Relaxed structures: Ba3InO

The amount of N in Ba3InO was varied, by putting it in place of one O atom in cells of 40 and 20 atoms. In each cell the atoms and the lattice relaxed.

Ba3InO (Pm-3m), relaxed in r2SCAN+D3(BJ)-ATM:
{"group": "Pm-3m", "cell": {"a": 5.479}, "sites": [["Ba", "3c", 0, 0.5, 0.5], ["In", "1a", 0, 0, 0], ["O", "1b", 0.5, 0.5, 0.5]]}

Ba3InO (Pm-3m), relaxed in HISS:
{"group": "Pm-3m", "cell": {"a": 5.499}, "sites": [["Ba", "3c", 0, 0.5, 0.5], ["In", "1a", 0, 0, 0], ["O", "1b", 0.5, 0.5, 0.5]]}

N substituting for O in Ba3InO (Pm-3m), 12.5% N, relaxed in r2SCAN:
{"group": "Pm-3m", "cell": {"a": 11.031}, "sites": [["Ba", "6e", 0, 0, 0.246], ["Ba", "6f", 0.2496, 0.5, 0.5], ["Ba", "12h", 0, 0.2487, 0.5], ["In", "8g", 0.252, 0.252, 0.252], ["N", "1a", 0, 0, 0], ["O", "1b", 0.5, 0.5, 0.5], ["O", "3c", 0, 0.5, 0.5], ["O", "3d", 0, 0, 0.5]]}

N substituting for O in Ba3InO (Pm-3m), 12.5% N, relaxed in PBEsol:
{"group": "Pm-3m", "cell": {"a": 10.853}, "sites": [["Ba", "6e", 0, 0, 0.2465], ["Ba", "6f", 0.2497, 0.5, 0.5], ["Ba", "12h", 0, 0.2489, 0.5], ["In", "8g", 0.2521, 0.2521, 0.2521], ["N", "1a", 0, 0, 0], ["O", "1b", 0.5, 0.5, 0.5], ["O", "3c", 0, 0.5, 0.5], ["O", "3d", 0, 0, 0.5]]}

N substituting for O in Ba3InO (Pm-3m), 12.5% N, relaxed in r2SCAN+D3(BJ)-ATM:
{"group": "Pm-3m", "cell": {"a": 10.979}, "sites": [["Ba", "6e", 0, 0, 0.2462], ["Ba", "6f", 0.2496, 0.5, 0.5], ["Ba", "12h", 0, 0.2487, 0.5], ["In", "8g", 0.252, 0.252, 0.252], ["N", "1a", 0, 0, 0], ["O", "1b", 0.5, 0.5, 0.5], ["O", "3c", 0, 0.5, 0.5], ["O", "3d", 0, 0, 0.5]]}

N substituting for O in Ba3InO (Pm-3m), 12.5% N, relaxed in HSE06:
{"group": "Pm-3m", "cell": {"a": 11.045}, "sites": [["Ba", "6e", 0, 0, 0.2455], ["Ba", "6f", 0.2494, 0.5, 0.5], ["Ba", "12h", 0, 0.2485, 0.5], ["In", "8g", 0.2519, 0.2519, 0.2519], ["N", "1a", 0, 0, 0], ["O", "1b", 0.5, 0.5, 0.5], ["O", "3c", 0, 0.5, 0.5], ["O", "3d", 0, 0, 0.5]]}

N substituting for O in Ba3InO (Pm-3m), 25% N, relaxed in r2SCAN:
{"group": "Im-3m", "cell": {"a": 11.045}, "sites": [["Ba", "12d", 0, 0.25, 0.5], ["Ba", "12e", 0, 0, 0.2463], ["In", "8c", 0.25, 0.25, 0.25], ["N", "2a", 0, 0, 0], ["O", "6b", 0, 0, 0.5]]}

N substituting for O in Ba3InO (Pm-3m), 25% N, relaxed in PBEsol:
{"group": "Im-3m", "cell": {"a": 10.872}, "sites": [["Ba", "12d", 0, 0.25, 0.5], ["Ba", "12e", 0, 0, 0.2467], ["In", "8c", 0.25, 0.25, 0.25], ["N", "2a", 0, 0, 0], ["O", "6b", 0, 0, 0.5]]}

N substituting for O in Ba3InO (Pm-3m), 25% N, relaxed in r2SCAN+D3(BJ)-ATM:
{"group": "Im-3m", "cell": {"a": 10.994}, "sites": [["Ba", "12d", 0, 0.25, 0.5], ["Ba", "12e", 0, 0, 0.2465], ["In", "8c", 0.25, 0.25, 0.25], ["N", "2a", 0, 0, 0], ["O", "6b", 0, 0, 0.5]]}

N substituting for O in Ba3InO (Pm-3m), 25% N, relaxed in HISS:
{"group": "Im-3m", "cell": {"a": 11.033}, "sites": [["Ba", "12d", 0, 0.25, 0.5], ["Ba", "12e", 0, 0, 0.2462], ["In", "8c", 0.25, 0.25, 0.25], ["N", "2a", 0, 0, 0], ["O", "6b", 0, 0, 0.5]]}

N substituting for O in Ba3InO (Pm-3m), 25% N, relaxed in HSE06:
{"group": "Im-3m", "cell": {"a": 11.051}, "sites": [["Ba", "12d", 0, 0.25, 0.5], ["Ba", "12e", 0, 0, 0.246], ["In", "8c", 0.25, 0.25, 0.25], ["N", "2a", 0, 0, 0], ["O", "6b", 0, 0, 0.5]]}
